Relaxed structures: F-43m SiC(110) on Pmn21 Te2SO7(010)

6 cells of SiC(110) on 2 of Te2SO7(010), with [001] along [100]; the film is strained by +1.4% and −0.4% in the plane and −0.3% along its normal. The learned potential PET-MAD placed the film on the substrate, for up to three pairs of terminations. DFT then relaxed up to 6 Å on each side of the interface, with the rest of the substrate held and the rest of the film rigid, and the same atoms of each slab alone.

The strained slab of F-43m SiC(110) alone (72 C and 72 Si atoms), relaxed in r2SCAN+rVV10:
144
Lattice="0 8.8242 0 -9.1958 0 0 0 0 30.24" pbc="T T F"
C -7.738 2.46 6.707
C -4.673 2.459 6.707
C -1.608 2.46 6.707
C -7.739 6.872 6.707
C -4.673 6.872 6.707
C -1.608 6.871 6.707
Si -6.206 3.316 6.93
Si -3.141 3.316 6.93
Si -0.075 3.316 6.93
Si -6.206 7.728 6.93
Si -3.14 7.728 6.93
Si -0.075 7.728 6.93
C -6.205 0.242 8.2
C -3.14 0.242 8.2
C -0.075 0.242 8.2
Si -7.738 1.319 8.161
Si -4.673 1.319 8.161
Si -1.608 1.319 8.161
C -6.206 4.654 8.2
C -3.14 4.654 8.201
C -0.074 4.654 8.2
Si -7.738 5.731 8.161
Si -4.673 5.731 8.161
Si -1.607 5.731 8.161
C -7.737 2.408 9.749
C -4.672 2.407 9.749
C -1.607 2.408 9.748
C -7.738 6.82 9.75
C -4.672 6.82 9.749
C -1.607 6.82 9.749
Si -6.205 3.513 9.764
Si -3.14 3.512 9.764
Si -0.074 3.512 9.764
Si -6.205 7.924 9.763
Si -3.139 7.924 9.764
Si -0.075 7.924 9.764
C -6.205 0.214 11.285
C -3.139 0.214 11.285
C -0.074 0.214 11.285
Si -7.737 1.318 11.281
Si -4.672 1.318 11.281
Si -1.607 1.318 11.28
C -6.204 4.626 11.285
C -3.139 4.626 11.285
C -0.074 4.626 11.285
Si -7.737 5.73 11.281
Si -4.672 5.73 11.281
Si -1.607 5.73 11.281
C -7.737 2.417 12.819
C -4.671 2.417 12.819
C -1.606 2.417 12.819
Si -6.204 3.52 12.819
Si -3.139 3.52 12.819
Si -0.073 3.52 12.819
C -7.737 6.829 12.819
C -4.671 6.829 12.819
C -1.606 6.829 12.819
Si -6.204 7.932 12.819
Si -3.139 7.932 12.819
Si -0.073 7.932 12.819
C -6.204 0.211 14.353
C -3.139 0.211 14.353
C -0.073 0.211 14.353
Si -7.737 1.314 14.353
Si -4.671 1.314 14.353
Si -1.606 1.314 14.353
C -6.204 4.623 14.353
C -3.139 4.623 14.353
C -0.073 4.623 14.353
Si -7.737 5.726 14.353
Si -4.671 5.726 14.353
Si -1.606 5.726 14.353
C -7.737 2.417 15.887
C -4.671 2.417 15.887
C -1.606 2.417 15.887
Si -6.204 3.52 15.887
Si -3.139 3.52 15.887
Si -0.073 3.52 15.887
C -7.737 6.829 15.887
C -4.671 6.829 15.887
C -1.606 6.829 15.887
Si -6.204 7.932 15.887
Si -3.139 7.932 15.887
Si -0.073 7.932 15.887
C -6.204 0.211 17.421
C -3.139 0.211 17.421
C -0.073 0.211 17.421
Si -7.737 1.314 17.421
Si -4.671 1.314 17.421
Si -1.606 1.314 17.421
C -6.204 4.623 17.421
C -3.139 4.623 17.421
C -0.073 4.623 17.421
Si -7.737 5.726 17.421
Si -4.671 5.726 17.421
Si -1.606 5.726 17.421
C -7.738 2.421 18.95
C -4.673 2.421 18.95
C -1.607 2.421 18.95
C -7.738 6.833 18.95
C -4.673 6.833 18.95
C -1.607 6.833 18.95
Si -6.205 3.523 18.953
Si -3.139 3.523 18.953
Si -0.074 3.523 18.953
Si -6.205 7.935 18.953
Si -3.139 7.935 18.953
Si -0.074 7.935 18.953
C -6.206 0.208 20.488
C -3.14 0.208 20.488
C -0.075 0.208 20.488
Si -7.738 1.312 20.462
Si -4.673 1.312 20.462
Si -1.607 1.312 20.462
C -6.206 4.62 20.488
C -3.14 4.62 20.488
C -0.075 4.62 20.488
Si -7.738 5.724 20.462
Si -4.673 5.724 20.462
Si -1.607 5.724 20.462
C -7.739 2.447 22.03
C -4.674 2.447 22.03
C -1.609 2.447 22.03
C -7.739 6.86 22.03
C -4.674 6.86 22.03
C -1.609 6.86 22.03
Si -6.206 3.523 22.067
Si -3.141 3.523 22.067
Si -0.075 3.523 22.067
Si -6.206 7.935 22.067
Si -3.141 7.935 22.067
Si -0.075 7.935 22.067
Si -7.742 1.091 23.282
Si -4.676 1.091 23.282
Si -1.611 1.091 23.282
Si -7.742 5.503 23.282
Si -4.676 5.503 23.282
Si -1.611 5.503 23.282
C -6.208 0.258 23.518
C -3.143 0.258 23.518
C -0.077 0.258 23.518
C -6.208 4.67 23.518
C -3.143 4.67 23.518
C -0.077 4.67 23.518
